Relaxed surfaces of Ag13I21Cu10Te3 (Pmm2)

Miller indices refer to the conventional cell with roughly a = 12.9 Å, b = 18.2 Å, c = 6.3 Å. A slab's termination, or an adsorbate's site, needn't be the most stable one. Unless it was free, the lattice is the bulk crystal's, which may come from another functional.

A (010) slab (13 Ag, 10 Cu, 21 I and 3 Te atoms), relaxed in r2SCAN with the first 24 atoms held:
47
Lattice="6.3252 0 0 0 13.0846 0 0 0 30.0461" pbc="T T F"
I 4.923 0 5.587
I 4.639 4.561 5.65
I 4.639 8.524 5.65
Ag 3.495 2.164 6.404
Ag 3.495 10.921 6.404
Cu 3.425 6.542 6.721
Ag 3.223 0 8.227
I 1.303 2.189 8.198
Ag 3.284 4.313 8.233
Ag 3.284 8.772 8.233
I 1.303 10.896 8.198
I 1.439 6.542 8.364
Cu 3.267 6.542 10.277
Ag 3.213 2.195 10.394
Ag 3.213 10.89 10.394
I 5.026 0 10.465
I 4.94 4.503 10.517
I 4.94 8.582 10.517
I 1.946 6.542 12.677
I 1.774 2.174 12.874
I 1.774 10.911 12.874
Ag 0.093 4.437 12.987
Ag 0.093 8.648 12.987
Ag 6.266 0 13.068
I 4.589 4.372 15.104
Cu 3.082 6.542 15.099
I 4.589 8.713 15.104
I 4.564 0 15.224
Cu 3.078 2.154 15.204
Cu 3.078 10.93 15.204
Te 1.424 6.542 16.994
Te 1.436 2.304 17.089
Te 1.436 10.781 17.089
Cu 6.317 4.401 17.169
Cu 6.317 8.684 17.169
Ag 1.132 0 18.9
Cu 3.025 2.135 19.094
Cu 2.924 6.542 19.056
Cu 3.025 10.95 19.094
I 4.561 0 19.173
I 4.568 4.395 19.171
I 4.568 8.69 19.171
Ag 1.272 4.319 19.559
Ag 1.272 8.765 19.559
I 1.51 2.036 21.211
I 1.51 11.048 21.211
I 1.597 6.542 21.322

A (010) slab with H added as an adsorbate (13 Ag, 10 Cu, 1 H, 21 I and 3 Te atoms), relaxed in r2SCAN with the first 24 atoms held:
48
Lattice="6.3252 0 0 0 13.0846 0 0 0 30.0461" pbc="T T F"
I 4.923 0 5.587
I 4.639 4.561 5.65
I 4.639 8.524 5.65
Ag 3.495 2.164 6.404
Ag 3.495 10.921 6.404
Cu 3.425 6.542 6.721
Ag 3.223 0 8.227
I 1.303 2.189 8.198
Ag 3.284 4.313 8.233
Ag 3.284 8.772 8.233
I 1.303 10.896 8.198
I 1.439 6.542 8.364
Cu 3.267 6.542 10.277
Ag 3.213 2.195 10.394
Ag 3.213 10.89 10.394
I 5.026 0 10.465
I 4.94 4.503 10.517
I 4.94 8.582 10.517
I 1.946 6.542 12.677
I 1.774 2.174 12.874
I 1.774 10.911 12.874
Ag 0.093 4.437 12.987
Ag 0.093 8.648 12.987
Ag 6.266 0 13.068
I 4.637 4.384 15.136
Cu 3.087 6.542 15.086
I 4.637 8.7 15.136
I 4.448 0 15.156
Cu 3.055 2.258 15.197
Cu 3.055 10.827 15.197
Te 1.471 6.542 17.019
Te 1.53 2.325 17.189
Cu 0.036 4.415 17.2
Cu 0.036 8.67 17.2
Te 1.53 10.759 17.189
Ag 0.1 0 17.363
Cu 2.96 6.542 19.089
I 4.606 4.365 19.236
I 4.606 8.72 19.236
Cu 2.986 2.151 19.273
Cu 2.986 10.934 19.273
I 4.489 0 19.393
Ag 1.281 4.289 19.598
Ag 1.281 8.796 19.598
H 1.593 0 21.421
I 1.626 6.542 21.351
I 1.662 1.927 21.546
I 1.662 11.158 21.546

A (010) slab (13 Ag, 10 Cu, 21 I and 3 Te atoms), relaxed in r2SCAN with the first 24 atoms held:
47
Lattice="6.3252 0 0 0 13.0846 0 0 0 30.0461" pbc="T T F"
I 4.923 0 5.587
I 4.639 4.561 5.65
I 4.639 8.524 5.65
Ag 3.495 2.164 6.404
Ag 3.495 10.921 6.404
Cu 3.425 6.542 6.721
Ag 3.223 0 8.227
I 1.303 2.189 8.198
Ag 3.284 4.313 8.233
Ag 3.284 8.772 8.233
I 1.303 10.896 8.198
I 1.439 6.542 8.364
Cu 3.267 6.542 10.277
Ag 3.213 2.195 10.394
Ag 3.213 10.89 10.394
I 5.026 0 10.465
I 4.94 4.503 10.517
I 4.94 8.582 10.517
I 1.946 6.542 12.677
I 1.774 2.174 12.874
I 1.774 10.911 12.874
Ag 0.093 4.437 12.987
Ag 0.093 8.648 12.987
Ag 6.266 0 13.068
I 4.635 4.393 15.126
Cu 3.07 6.542 15.1
I 4.635 8.691 15.126
I 4.468 0 15.173
Cu 3.076 2.25 15.177
Cu 3.076 10.834 15.177
Te 1.465 6.542 17.039
Te 1.518 2.338 17.145
Te 1.518 10.746 17.145
Cu 0.033 4.42 17.216
Cu 0.033 8.665 17.216
Ag 0.133 0 17.427
Cu 2.935 6.542 19.122
I 4.586 4.38 19.182
I 4.586 8.705 19.182
I 4.433 0 19.347
Cu 2.927 2.136 19.27
Cu 2.927 10.949 19.27
Ag 1.216 4.297 19.681
Ag 1.216 8.787 19.681
I 1.582 2.146 21.426
I 1.652 6.542 21.38
I 1.582 10.939 21.426
